Relaxed structures from a DFT study of P substituting for Si at the (112)[1-10] symmetric tilt grain boundary in C11b WSi2

They can include metastable forms and reference structures, such as a clean host or a free molecule. Learned potentials proposed many of the starting structures, and made any amorphous part.

A periodic cell (PSi111W56), relaxed in r2SCAN with the first 20 atoms held:
168
Lattice="9.0838 0 0 4.5419 9.0292 0 0 0 28.2656" pbc="T T T"
W 1.135 0.499 0
W 5.677 0.499 0
W 5.677 5.014 0
W 10.219 5.014 0
Si 3.406 3.992 1.119
Si 7.948 3.992 1.119
Si 7.948 8.506 1.119
Si 12.49 8.506 1.119
Si 5.677 2.716 1.341
Si 10.219 2.716 1.341
Si 5.677 7.231 1.341
Si 10.219 7.231 1.341
Si 5.677 2.716 26.925
Si 10.219 2.716 26.925
Si 5.677 7.231 26.925
Si 10.219 7.231 26.925
Si 3.406 3.992 27.147
Si 7.948 3.992 27.147
Si 7.948 8.506 27.147
Si 12.49 8.506 27.147
W 3.406 1.677 2.218
W 7.948 1.677 2.218
W 3.406 6.192 2.218
W 7.948 6.192 2.218
Si 1.135 0.542 2.772
Si 5.677 0.542 2.768
Si 5.677 5.057 2.77
Si 10.219 5.056 2.769
Si 3.406 3.943 3.563
Si 7.948 3.943 3.563
Si 7.947 8.458 3.564
Si 12.491 8.458 3.564
W 5.677 2.809 4.106
W 10.219 2.807 4.109
W 5.677 7.323 4.109
W 10.219 7.323 4.108
Si 3.405 1.688 4.767
Si 7.948 1.688 4.767
Si 3.406 6.202 4.767
Si 7.947 6.202 4.767
Si 1.135 0.549 5.447
Si 5.676 0.548 5.431
Si 5.677 5.063 5.435
Si 10.218 5.061 5.432
W 3.404 3.949 6.117
W 7.949 3.949 6.117
W 7.946 8.465 6.119
W 12.49 8.465 6.119
Si 5.676 2.83 6.726
Si 10.218 2.827 6.732
Si 5.676 7.346 6.732
Si 10.218 7.344 6.728
Si 3.404 1.688 7.425
Si 7.948 1.688 7.425
Si 3.407 6.207 7.423
Si 7.945 6.207 7.423
W 5.676 0.57 8.037
W 5.676 5.085 8.04
W 10.218 5.086 8.047
W 1.134 0.572 8.07
Si 3.405 3.97 8.721
Si 7.947 3.97 8.722
Si 7.942 8.49 8.733
Si 12.494 8.491 8.733
Si 5.676 2.833 9.384
Si 10.218 2.806 9.382
Si 10.218 7.346 9.374
Si 5.676 7.363 9.38
W 3.404 1.713 10.059
W 7.948 1.713 10.059
W 3.411 6.233 10.051
W 7.941 6.233 10.05
Si 5.676 0.564 10.574
Si 5.676 5.105 10.596
Si 10.218 5.091 10.582
Si 1.134 0.588 10.753
Si 3.408 3.98 11.376
Si 7.943 3.98 11.376
Si 7.926 8.5 11.398
Si 12.509 8.5 11.399
W 5.676 2.838 11.92
W 10.217 7.348 11.926
W 10.218 2.87 11.964
W 5.676 7.327 11.967
Si 3.423 1.756 12.746
Si 7.931 1.756 12.749
Si 3.371 6.277 12.776
Si 7.98 6.277 12.777
Si 5.676 0.528 13.001
Si 5.676 5.032 13.014
Si 10.217 5.059 13.017
Si 1.143 1.714 14.132
W 3.387 4.007 14.132
W 7.964 4.007 14.132
P 5.675 8.464 14.133
W 8.091 8.469 14.133
W 12.343 8.467 14.132
Si 10.218 5.059 15.249
Si 5.677 0.528 15.265
Si 5.676 5.032 15.251
Si 3.424 1.756 15.518
Si 7.931 1.757 15.516
Si 3.372 6.277 15.489
Si 7.981 6.277 15.488
W 5.676 2.838 16.345
W 10.218 2.87 16.301
W 5.676 7.327 16.298
W 10.218 7.348 16.339
Si 3.409 3.98 16.89
Si 7.944 3.98 16.889
Si 7.927 8.5 16.867
Si 12.509 8.5 16.867
Si 1.134 0.588 17.512
Si 5.676 0.564 17.691
Si 5.676 5.105 17.669
Si 10.218 5.091 17.683
W 3.404 1.713 18.206
W 7.948 1.713 18.206
W 3.411 6.233 18.215
W 7.941 6.233 18.215
Si 5.676 2.833 18.881
Si 10.218 2.806 18.883
Si 10.218 7.345 18.891
Si 5.676 7.363 18.885
Si 3.406 3.97 19.544
Si 7.947 3.971 19.544
Si 7.942 8.491 19.533
Si 12.494 8.491 19.533
W 1.135 0.572 20.196
W 5.676 0.57 20.228
W 5.676 5.085 20.226
W 10.218 5.086 20.219
Si 3.405 1.688 20.84
Si 7.948 1.688 20.84
Si 3.407 6.207 20.843
Si 7.946 6.207 20.843
Si 5.676 2.83 21.539
Si 10.218 2.827 21.533
Si 5.676 7.346 21.534
Si 10.218 7.344 21.537
W 3.404 3.949 22.148
W 7.949 3.949 22.148
W 7.947 8.465 22.147
W 12.49 8.465 22.147
Si 1.135 0.549 22.819
Si 5.677 0.548 22.835
Si 5.677 5.063 22.831
Si 10.219 5.061 22.834
Si 3.406 1.688 23.498
Si 7.948 1.688 23.498
Si 3.406 6.202 23.498
Si 7.948 6.202 23.498
W 5.677 2.809 24.159
W 10.219 2.807 24.157
W 5.677 7.323 24.157
W 10.219 7.323 24.158
Si 3.406 3.943 24.703
Si 7.948 3.943 24.703
Si 7.947 8.458 24.702
Si 12.491 8.458 24.702
Si 1.135 0.542 25.493
Si 5.677 0.542 25.497
Si 5.677 5.057 25.495
Si 10.219 5.056 25.496
W 3.406 1.677 26.048
W 7.948 1.677 26.048
W 3.406 6.192 26.048
W 7.948 6.192 26.048

A periodic cell (PSi111W56), relaxed in r2SCAN with the first 20 atoms held:
168
Lattice="9.0838 0 0 4.5419 9.0292 0 0 0 28.2656" pbc="T T T"
W 1.135 0.499 0
W 5.677 0.499 0
W 5.677 5.014 0
W 10.219 5.014 0
Si 3.406 3.992 1.119
Si 7.948 3.992 1.119
Si 7.948 8.506 1.119
Si 12.49 8.506 1.119
Si 5.677 2.716 1.341
Si 10.219 2.716 1.341
Si 5.677 7.231 1.341
Si 10.219 7.231 1.341
Si 5.677 2.716 26.925
Si 10.219 2.716 26.925
Si 5.677 7.231 26.925
Si 10.219 7.231 26.925
Si 3.406 3.992 27.147
Si 7.948 3.992 27.147
Si 7.948 8.506 27.147
Si 12.49 8.506 27.147
W 3.406 1.677 2.214
W 7.948 1.677 2.214
W 3.406 6.192 2.214
W 7.948 6.191 2.214
Si 1.135 0.54 2.761
Si 5.677 0.54 2.761
Si 5.677 5.055 2.76
Si 10.219 5.055 2.761
Si 3.406 3.942 3.554
Si 7.948 3.942 3.557
Si 7.948 8.457 3.556
Si 12.49 8.457 3.557
W 5.677 2.807 4.1
W 10.219 2.807 4.1
W 5.677 7.322 4.101
W 10.219 7.322 4.101
Si 3.406 1.687 4.758
Si 7.948 1.687 4.758
Si 3.406 6.201 4.758
Si 7.948 6.201 4.758
Si 1.135 0.545 5.421
Si 5.677 0.545 5.421
Si 5.677 5.061 5.42
Si 10.219 5.061 5.42
W 3.406 3.947 6.104
W 7.948 3.948 6.109
W 7.948 8.463 6.109
W 12.49 8.463 6.11
Si 5.677 2.827 6.713
Si 10.218 2.827 6.713
Si 5.676 7.342 6.715
Si 10.219 7.342 6.715
Si 3.406 1.685 7.412
Si 7.948 1.687 7.411
Si 3.406 6.204 7.418
Si 7.948 6.204 7.412
W 1.135 0.569 8.033
W 5.677 0.569 8.033
W 5.675 5.083 8.03
W 10.22 5.083 8.03
Si 3.406 3.963 8.679
Si 7.947 3.972 8.708
Si 7.948 8.479 8.703
Si 12.489 8.481 8.713
Si 5.685 2.829 9.358
Si 10.209 2.829 9.358
Si 5.668 7.344 9.371
Si 10.226 7.344 9.371
W 3.405 1.733 10.042
W 7.947 1.715 10.047
W 3.405 6.201 10.045
W 7.947 6.229 10.035
Si 1.139 0.575 10.576
Si 5.672 0.575 10.576
Si 5.708 5.097 10.573
Si 10.186 5.097 10.572
P 3.405 3.931 11.345
Si 7.947 3.972 11.378
Si 7.947 8.491 11.371
Si 12.489 8.484 11.366
W 5.639 2.853 11.906
W 10.255 2.853 11.906
W 5.671 7.353 11.916
W 10.224 7.353 11.916
Si 3.405 1.768 12.833
Si 7.947 1.801 12.796
Si 3.406 6.33 12.816
Si 7.947 6.317 12.794
Si 1.127 0.527 13.015
Si 5.684 0.527 13.015
Si 5.69 5.048 13.024
Si 10.204 5.048 13.024
W 3.405 4.022 14.097
W 7.947 4.021 14.122
W 7.947 8.533 14.134
W 12.489 8.543 14.13
Si 1.136 0.529 15.255
Si 5.675 0.529 15.255
Si 5.675 5.044 15.258
Si 10.22 5.044 15.258
Si 3.405 1.805 15.483
Si 7.947 1.804 15.482
Si 3.406 6.317 15.478
Si 7.947 6.314 15.483
W 5.675 2.842 16.345
W 10.22 2.842 16.345
W 5.676 7.356 16.347
W 10.218 7.356 16.347
Si 3.405 3.979 16.9
Si 7.947 3.978 16.901
Si 7.947 8.493 16.899
Si 12.489 8.494 16.899
Si 1.134 0.576 17.693
Si 5.677 0.576 17.693
Si 5.676 5.09 17.695
Si 10.218 5.09 17.695
W 3.405 1.713 18.232
W 7.947 1.713 18.231
W 3.405 6.226 18.23
W 7.947 6.226 18.231
Si 5.676 2.831 18.895
Si 10.218 2.831 18.895
Si 5.676 7.346 18.895
Si 10.218 7.346 18.895
Si 3.405 3.972 19.559
Si 7.947 3.972 19.559
Si 7.947 8.487 19.558
Si 12.489 8.487 19.558
W 1.135 0.571 20.239
W 5.677 0.571 20.239
W 5.676 5.085 20.239
W 10.218 5.085 20.239
Si 3.406 1.69 20.854
Si 7.948 1.69 20.854
Si 3.406 6.205 20.854
Si 7.948 6.205 20.854
Si 5.677 2.829 21.549
Si 10.219 2.829 21.549
Si 5.677 7.344 21.549
Si 10.218 7.344 21.549
W 3.406 3.949 22.161
W 7.948 3.949 22.161
W 7.948 8.464 22.161
W 12.49 8.464 22.161
Si 1.135 0.548 22.844
Si 5.677 0.548 22.844
Si 5.677 5.062 22.844
Si 10.219 5.062 22.844
Si 3.406 1.688 23.507
Si 7.948 1.688 23.507
Si 3.406 6.203 23.507
Si 7.948 6.203 23.507
W 5.677 2.808 24.167
W 10.219 2.808 24.167
W 5.677 7.323 24.167
W 10.219 7.323 24.167
Si 3.406 3.944 24.709
Si 7.948 3.944 24.709
Si 7.948 8.458 24.709
Si 12.49 8.458 24.709
Si 1.135 0.541 25.503
Si 5.677 0.541 25.503
Si 5.677 5.056 25.503
Si 10.219 5.056 25.503
W 3.406 1.678 26.054
W 7.948 1.678 26.054
W 3.406 6.192 26.054
W 7.948 6.193 26.054

A periodic cell (PSi111W56), relaxed in r2SCAN with the first 20 atoms held:
168
Lattice="9.0838 0 0 4.5419 9.0292 0 0 0 28.2656" pbc="T T T"
W 1.135 0.499 0
W 5.677 0.499 0
W 5.677 5.014 0
W 10.219 5.014 0
Si 3.406 3.992 1.119
Si 7.948 3.992 1.119
Si 7.948 8.506 1.119
Si 12.49 8.506 1.119
Si 5.677 2.716 1.341
Si 10.219 2.716 1.341
Si 5.677 7.231 1.341
Si 10.219 7.231 1.341
Si 5.677 2.716 26.925
Si 10.219 2.716 26.925
Si 5.677 7.231 26.925
Si 10.219 7.231 26.925
Si 3.406 3.992 27.147
Si 7.948 3.992 27.147
Si 7.948 8.506 27.147
Si 12.49 8.506 27.147
W 3.406 1.677 2.214
W 7.948 1.677 2.214
W 3.406 6.192 2.214
W 7.948 6.191 2.214
Si 1.135 0.54 2.762
Si 5.677 0.54 2.762
Si 5.677 5.055 2.762
Si 10.219 5.055 2.762
Si 3.406 3.942 3.557
Si 7.948 3.942 3.557
Si 7.948 8.457 3.557
Si 12.49 8.457 3.557
W 5.677 2.807 4.101
W 10.219 2.807 4.101
W 5.677 7.321 4.101
W 10.219 7.321 4.101
Si 3.406 1.687 4.758
Si 7.948 1.687 4.759
Si 3.406 6.201 4.759
Si 7.948 6.2 4.759
Si 1.135 0.546 5.422
Si 5.677 0.546 5.422
Si 5.677 5.06 5.422
Si 10.219 5.06 5.422
W 3.406 3.947 6.109
W 7.948 3.947 6.109
W 7.948 8.463 6.109
W 12.49 8.463 6.109
Si 5.677 2.827 6.717
Si 10.218 2.827 6.717
Si 5.677 7.341 6.717
Si 10.218 7.341 6.717
Si 3.406 1.688 7.41
Si 7.948 1.688 7.414
Si 3.406 6.203 7.412
Si 7.948 6.202 7.414
W 1.137 0.571 8.032
W 5.674 0.571 8.032
W 5.676 5.081 8.032
W 10.219 5.081 8.032
Si 3.406 3.969 8.704
Si 7.948 3.966 8.707
Si 7.948 8.485 8.704
Si 12.489 8.487 8.707
Si 5.676 2.827 9.376
Si 10.219 2.827 9.376
Si 5.676 7.343 9.37
Si 10.219 7.342 9.37
W 7.947 1.714 10.047
W 3.405 6.231 10.033
W 7.947 6.222 10.035
W 3.405 1.708 10.065
Si 1.133 0.568 10.575
Si 5.679 0.568 10.575
Si 5.681 5.088 10.575
Si 10.214 5.088 10.575
Si 3.405 4.013 11.342
Si 7.947 8.459 11.338
Si 7.947 3.977 11.379
Si 12.489 8.485 11.367
W 5.65 2.827 11.924
W 10.245 2.826 11.924
W 5.681 7.349 11.92
W 10.213 7.35 11.92
P 3.406 1.82 12.769
Si 7.948 1.806 12.795
Si 3.406 6.311 12.796
Si 7.948 6.319 12.804
Si 1.088 0.51 13.02
Si 5.723 0.51 13.02
Si 5.678 5.035 13.016
Si 10.217 5.035 13.016
W 3.406 3.994 14.109
W 7.947 4.021 14.129
W 12.489 8.53 14.131
W 7.947 8.56 14.115
Si 1.147 0.537 15.249
Si 5.665 0.537 15.249
Si 5.675 5.045 15.252
Si 10.22 5.045 15.252
Si 3.406 1.798 15.523
Si 7.948 1.801 15.48
Si 3.406 6.312 15.474
Si 7.948 6.327 15.468
W 5.674 2.845 16.343
W 10.221 2.845 16.343
W 5.677 7.359 16.341
W 10.218 7.359 16.341
Si 3.406 3.984 16.9
Si 7.947 3.981 16.896
Si 7.947 8.491 16.898
Si 12.489 8.494 16.892
Si 1.133 0.577 17.691
Si 5.678 0.577 17.691
Si 5.678 5.093 17.691
Si 10.217 5.093 17.691
W 3.406 1.713 18.229
W 7.947 1.715 18.225
W 3.406 6.228 18.224
W 7.947 6.229 18.227
Si 5.676 2.833 18.894
Si 10.219 2.833 18.894
Si 5.676 7.348 18.891
Si 10.219 7.348 18.891
Si 3.406 3.974 19.558
Si 7.948 3.974 19.557
Si 7.948 8.488 19.557
Si 12.489 8.489 19.556
W 1.135 0.572 20.236
W 5.677 0.572 20.236
W 5.676 5.087 20.236
W 10.219 5.087 20.236
Si 3.406 1.69 20.855
Si 7.948 1.692 20.852
Si 3.406 6.206 20.852
Si 7.948 6.206 20.852
Si 5.677 2.83 21.548
Si 10.219 2.83 21.548
Si 5.677 7.345 21.547
Si 10.219 7.345 21.547
W 3.406 3.951 22.159
W 7.948 3.95 22.158
W 7.948 8.465 22.159
W 12.49 8.465 22.158
Si 1.135 0.548 22.843
Si 5.677 0.548 22.843
Si 5.677 5.063 22.843
Si 10.219 5.063 22.843
Si 3.406 1.689 23.507
Si 7.948 1.689 23.506
Si 3.406 6.203 23.506
Si 7.948 6.203 23.506
W 5.677 2.809 24.166
W 10.219 2.809 24.166
W 5.677 7.323 24.166
W 10.219 7.323 24.166
Si 3.406 3.944 24.709
Si 7.948 3.944 24.709
Si 7.948 8.459 24.709
Si 12.49 8.459 24.708
Si 1.135 0.542 25.502
Si 5.677 0.542 25.502
Si 5.677 5.056 25.502
Si 10.219 5.056 25.502
W 3.406 1.678 26.053
W 7.948 1.678 26.053
W 3.406 6.193 26.053
W 7.948 6.193 26.053

A periodic cell (PSi111W56), relaxed in r2SCAN with the first 20 atoms held:
168
Lattice="9.0838 0 0 4.5419 9.0292 0 0 0 28.2656" pbc="T T T"
W 1.135 0.499 0
W 5.677 0.499 0
W 5.677 5.014 0
W 10.219 5.014 0
Si 3.406 3.992 1.119
Si 7.948 3.992 1.119
Si 7.948 8.506 1.119
Si 12.49 8.506 1.119
Si 5.677 2.716 1.341
Si 10.219 2.716 1.341
Si 5.677 7.231 1.341
Si 10.219 7.231 1.341
Si 5.677 2.716 26.925
Si 10.219 2.716 26.925
Si 5.677 7.231 26.925
Si 10.219 7.231 26.925
Si 3.406 3.992 27.147
Si 7.948 3.992 27.147
Si 7.948 8.506 27.147
Si 12.49 8.506 27.147
W 3.406 1.677 2.216
W 7.948 1.677 2.216
W 3.406 6.192 2.216
W 7.948 6.192 2.216
Si 1.135 0.541 2.761
Si 5.677 0.541 2.761
Si 5.677 5.055 2.76
Si 10.219 5.055 2.761
Si 3.406 3.943 3.557
Si 7.948 3.943 3.557
Si 7.948 8.458 3.556
Si 12.489 8.457 3.556
W 5.677 2.808 4.102
W 10.219 2.808 4.104
W 5.677 7.323 4.103
W 10.219 7.323 4.103
Si 3.406 1.687 4.759
Si 7.948 1.687 4.759
Si 3.406 6.202 4.758
Si 7.948 6.202 4.758
Si 1.135 0.546 5.42
Si 5.677 0.547 5.422
Si 5.677 5.061 5.421
Si 10.219 5.062 5.421
W 3.405 3.947 6.11
W 7.948 3.947 6.11
W 7.945 8.466 6.11
W 12.492 8.466 6.11
Si 5.677 2.827 6.714
Si 10.219 2.829 6.713
Si 5.677 7.345 6.714
Si 10.219 7.345 6.714
Si 3.404 1.687 7.415
Si 7.949 1.687 7.415
Si 3.406 6.203 7.412
Si 7.948 6.203 7.412
W 5.677 0.576 8.035
W 5.677 5.081 8.03
W 10.218 5.092 8.029
W 1.135 0.572 8.059
Si 3.41 3.973 8.709
Si 7.943 3.973 8.709
Si 7.957 8.479 8.702
Si 12.48 8.479 8.702
Si 10.218 2.869 9.348
Si 5.676 2.83 9.369
Si 5.676 7.332 9.354
Si 10.218 7.347 9.374
W 3.375 1.694 10.045
W 7.977 1.694 10.045
W 3.41 6.229 10.036
W 7.942 6.229 10.036
P 1.135 0.605 10.574
Si 5.676 0.578 10.576
Si 5.676 5.088 10.575
Si 10.218 5.098 10.58
Si 3.404 3.976 11.374
Si 7.949 3.976 11.374
Si 7.971 8.482 11.38
Si 12.466 8.482 11.38
W 5.676 2.839 11.909
W 10.218 2.826 11.898
W 5.676 7.372 11.899
W 10.218 7.352 11.919
Si 3.412 1.799 12.801
Si 7.942 1.799 12.801
Si 3.412 6.313 12.794
Si 7.941 6.313 12.794
Si 1.135 0.529 13.029
Si 5.676 0.526 13.017
Si 5.676 5.049 13.012
Si 10.218 5.034 13.017
W 3.408 4.022 14.124
W 7.945 4.021 14.124
W 7.949 8.534 14.125
W 12.488 8.534 14.125
Si 1.135 0.529 15.261
Si 5.677 0.529 15.254
Si 5.677 5.043 15.252
Si 10.219 5.044 15.253
Si 3.406 1.803 15.477
Si 7.948 1.802 15.477
Si 3.406 6.317 15.477
Si 7.947 6.317 15.477
W 5.677 2.842 16.344
W 10.219 2.842 16.345
W 5.677 7.356 16.345
W 10.219 7.357 16.343
Si 3.406 3.978 16.898
Si 7.948 3.978 16.898
Si 7.947 8.492 16.898
Si 12.49 8.492 16.898
Si 1.135 0.576 17.694
Si 5.677 0.576 17.692
Si 5.677 5.09 17.691
Si 10.219 5.09 17.692
W 3.406 1.712 18.23
W 7.947 1.712 18.23
W 3.406 6.226 18.229
W 7.948 6.226 18.229
Si 5.677 2.832 18.894
Si 10.219 2.832 18.894
Si 5.677 7.346 18.894
Si 10.219 7.346 18.893
Si 3.406 3.972 19.557
Si 7.948 3.972 19.557
Si 7.948 8.486 19.557
Si 12.489 8.486 19.558
W 1.135 0.57 20.238
W 5.677 0.57 20.238
W 5.677 5.085 20.237
W 10.219 5.085 20.238
Si 3.406 1.69 20.853
Si 7.948 1.69 20.853
Si 3.406 6.205 20.852
Si 7.948 6.205 20.852
Si 5.677 2.829 21.548
Si 10.219 2.829 21.548
Si 5.677 7.343 21.548
Si 10.219 7.344 21.548
W 3.406 3.949 22.16
W 7.948 3.949 22.16
W 7.948 8.464 22.16
W 12.49 8.464 22.16
Si 1.135 0.547 22.843
Si 5.677 0.548 22.843
Si 5.677 5.062 22.843
Si 10.219 5.062 22.843
Si 3.406 1.688 23.507
Si 7.948 1.688 23.507
Si 3.406 6.202 23.507
Si 7.948 6.202 23.507
W 5.677 2.808 24.167
W 10.219 2.808 24.167
W 5.677 7.323 24.167
W 10.219 7.323 24.167
Si 3.406 3.943 24.709
Si 7.948 3.944 24.709
Si 7.948 8.458 24.709
Si 12.49 8.458 24.709
Si 1.135 0.541 25.502
Si 5.677 0.541 25.502
Si 5.677 5.056 25.502
Si 10.219 5.056 25.502
W 3.406 1.678 26.054
W 7.948 1.678 26.054
W 3.406 6.192 26.053
W 7.948 6.192 26.053

A periodic cell (PSi111W56), relaxed in r2SCAN with the first 20 atoms held:
168
Lattice="9.0838 0 0 4.5419 9.0292 0 0 0 28.2656" pbc="T T T"
W 1.135 0.499 0
W 5.677 0.499 0
W 5.677 5.014 0
W 10.219 5.014 0
Si 3.406 3.992 1.119
Si 7.948 3.992 1.119
Si 7.948 8.506 1.119
Si 12.49 8.506 1.119
Si 5.677 2.716 1.341
Si 10.219 2.716 1.341
Si 5.677 7.231 1.341
Si 10.219 7.231 1.341
Si 5.677 2.716 26.925
Si 10.219 2.716 26.925
Si 5.677 7.231 26.925
Si 10.219 7.231 26.925
Si 3.406 3.992 27.147
Si 7.948 3.992 27.147
Si 7.948 8.506 27.147
Si 12.49 8.506 27.147
W 3.406 1.677 2.215
W 7.948 1.677 2.215
W 3.406 6.192 2.215
W 7.948 6.192 2.215
Si 1.135 0.54 2.763
Si 5.677 0.54 2.763
Si 5.677 5.055 2.763
Si 10.219 5.055 2.764
Si 3.406 3.942 3.558
Si 7.948 3.942 3.558
Si 7.948 8.457 3.558
Si 12.49 8.457 3.558
W 5.677 2.807 4.102
W 10.219 2.807 4.102
W 5.677 7.321 4.103
W 10.219 7.321 4.102
Si 3.406 1.686 4.76
Si 7.948 1.686 4.76
Si 3.406 6.201 4.761
Si 7.948 6.201 4.761
Si 1.135 0.545 5.424
Si 5.677 0.546 5.424
Si 5.677 5.06 5.424
Si 10.219 5.06 5.425
W 3.405 3.947 6.111
W 7.948 3.947 6.111
W 7.949 8.462 6.11
W 12.489 8.462 6.11
Si 5.677 2.828 6.719
Si 10.219 2.826 6.721
Si 5.677 7.342 6.72
Si 10.219 7.341 6.719
Si 3.405 1.687 7.415
Si 7.949 1.687 7.415
Si 3.407 6.202 7.416
Si 7.947 6.202 7.416
W 1.135 0.568 8.032
W 5.677 0.569 8.034
W 5.677 5.082 8.034
W 10.219 5.083 8.038
Si 3.406 3.967 8.71
Si 7.948 3.967 8.71
Si 7.946 8.483 8.709
Si 12.492 8.483 8.709
Si 5.677 2.829 9.374
Si 10.219 2.825 9.384
Si 5.677 7.343 9.382
Si 10.219 7.342 9.371
W 3.402 1.707 10.044
W 7.952 1.707 10.044
W 3.411 6.223 10.044
W 7.943 6.223 10.044
Si 1.135 0.568 10.573
Si 5.677 0.573 10.575
Si 5.677 5.083 10.576
Si 10.219 5.08 10.58
Si 3.402 3.975 11.374
Si 7.952 3.975 11.374
Si 7.963 8.484 11.355
Si 12.475 8.485 11.356
W 5.677 2.844 11.919
W 10.219 2.806 11.944
W 10.219 7.346 11.919
W 5.677 7.399 11.947
Si 3.441 1.802 12.782
Si 7.913 1.802 12.782
Si 3.401 6.313 12.792
Si 7.953 6.312 12.792
Si 5.677 0.518 13.012
Si 10.219 5.022 13.014
Si 5.677 5.052 13.013
P 1.135 0.515 13.075
W 3.403 4.021 14.124
W 7.951 4.021 14.124
W 7.952 8.531 14.113
W 12.485 8.531 14.113
Si 1.135 0.557 15.247
Si 5.677 5.046 15.249
Si 5.677 0.527 15.252
Si 10.219 5.043 15.252
Si 3.407 1.802 15.473
Si 7.947 1.802 15.473
Si 3.405 6.317 15.469
Si 7.949 6.318 15.468
W 5.677 2.841 16.34
W 10.219 2.844 16.343
W 5.677 7.367 16.33
W 10.219 7.357 16.34
Si 3.406 3.982 16.892
Si 7.947 3.981 16.892
Si 7.949 8.493 16.895
Si 12.489 8.493 16.895
Si 1.135 0.577 17.694
Si 5.677 0.577 17.689
Si 5.677 5.093 17.686
Si 10.219 5.093 17.69
W 3.406 1.713 18.223
W 7.947 1.713 18.223
W 3.407 6.23 18.224
W 7.946 6.23 18.224
Si 5.677 2.833 18.889
Si 10.219 2.834 18.891
Si 5.677 7.348 18.887
Si 10.219 7.348 18.892
Si 3.406 3.973 19.554
Si 7.947 3.973 19.554
Si 7.948 8.489 19.554
Si 12.49 8.489 19.554
W 1.135 0.572 20.234
W 5.677 0.572 20.235
W 5.677 5.086 20.233
W 10.219 5.087 20.233
Si 3.406 6.207 20.849
Si 7.947 6.207 20.849
Si 3.406 1.691 20.85
Si 7.948 1.691 20.85
Si 5.677 2.83 21.545
Si 10.219 2.83 21.546
Si 5.677 7.345 21.545
Si 10.219 7.345 21.546
W 3.406 3.95 22.156
W 7.948 3.95 22.156
W 7.948 8.465 22.157
W 12.49 8.465 22.157
Si 1.135 0.548 22.842
Si 5.677 0.549 22.841
Si 5.677 5.063 22.841
Si 10.219 5.063 22.841
Si 3.406 1.689 23.505
Si 7.948 1.689 23.505
Si 3.406 6.203 23.505
Si 7.948 6.203 23.505
W 5.677 2.809 24.165
W 10.219 2.809 24.165
W 5.677 7.323 24.164
W 10.219 7.323 24.164
Si 3.406 3.944 24.708
Si 7.948 3.944 24.708
Si 7.948 8.459 24.708
Si 12.49 8.459 24.708
Si 1.135 0.542 25.501
Si 5.677 0.542 25.501
Si 5.677 5.056 25.501
Si 10.219 5.056 25.501
W 3.406 1.678 26.052
W 7.948 1.678 26.052
W 3.406 6.193 26.052
W 7.948 6.193 26.052
